Relaxed surfaces of ZnAl2B6 (P6/mmm)

Miller indices refer to the conventional cell with roughly a = 3.0 Å, c = 9.9 Å. A slab's termination, or an adsorbate's site, needn't be the most stable one. Unless it was free, the lattice is the bulk crystal's, which may come from another functional.

A (0001) slab (8 Al, 24 B and 4 Zn atoms), relaxed in r2SCAN+rVV10 with the first 22 atoms held:
36
Lattice="3.0084 0 0 0 5.2107 0 0 0 33.7082" pbc="T T F"
B 1.504 0.868 11.912
B 0 1.737 11.912
B 0 3.474 11.912
B 1.504 4.342 11.912
Al 0 0 13.565
Al 1.504 2.605 13.565
B 1.504 0.868 15.106
B 0 1.737 15.106
B 0 3.474 15.106
B 1.504 4.342 15.106
Zn 0 0 16.854
Zn 1.504 2.605 16.854
B 1.504 0.868 18.602
B 0 1.737 18.602
B 0 3.474 18.602
B 1.504 4.342 18.602
Al 0 0 20.143
Al 1.504 2.605 20.143
B 1.504 0.868 21.796
B 0 1.737 21.796
B 0 3.474 21.796
B 1.504 4.342 21.796
Zn 0 0 7.132
B 1.504 0.882 8.721
B 0 1.74 8.717
B 0 3.471 8.717
B 1.504 4.328 8.721
Al 0 0 10.242
Al 1.504 2.605 10.186
Al 0 0 23.522
Al 1.504 2.605 23.466
B 1.504 0.866 24.991
B 0 1.723 24.987
B 0 3.488 24.987
B 1.504 4.345 24.991
Zn 1.504 2.605 26.576

A (0001) slab (4 Al, 12 B and 2 Zn atoms), relaxed in r2SCAN+rVV10 with the first 9 atoms held:
18
Lattice="3.0084 0 0 -1.5042 2.6053 0 0 0 31.9602" pbc="T T F"
Al 0 0 11.817
B 1.504 0.868 13.358
B 0 1.737 13.358
Zn 0 0 15.106
B 1.504 0.868 16.854
B 0 1.737 16.854
Al 0 0 18.395
B 1.504 0.868 20.048
B 0 1.737 20.048
B 1.504 0.868 6.996
B 0 1.737 6.996
Al 0 0 8.443
B 1.504 0.868 10.197
B 0 1.737 10.197
Al 0 0 21.723
B 1.504 0.868 23.249
B 0 1.737 23.249
Zn 0 0 25.098
